Relaxed crystal structures

YMn2O5 (Pbam), relaxed in r2SCAN:
{"group": "Pbam", "cell": {"a": 7.252, "b": 8.487, "c": 5.645}, "sites": [["Y", "4g", 0.1386, 0.3281, 0], ["Mn", "4e", 0, 0, 0.2556], ["Mn", "4h", 0.0897, 0.649, 0.5], ["O", "4f", 0, 0.5, 0.2714], ["O", "4g", 0.1626, 0.055, 0], ["O", "4h", 0.1522, 0.0668, 0.5], ["O", "8i", 0.1037, 0.7938, 0.2445]]}

K2RuO4 (Pnma), relaxed in r2SCAN:
{"group": "Pnma", "cell": {"a": 7.751, "b": 6.071, "c": 10.66}, "sites": [["K", "4c", -0.0002, 0.25, 0.2066], ["K", "4c", 0.3475, 0.25, 0.9324], ["Ru", "4c", 0.2885, 0.25, 0.5799], ["O", "4c", 0.1825, 0.25, 0.4312], ["O", "4c", 0.5139, 0.25, 0.5642], ["O", "8d", 0.2123, 0.0129, 0.6593]]}
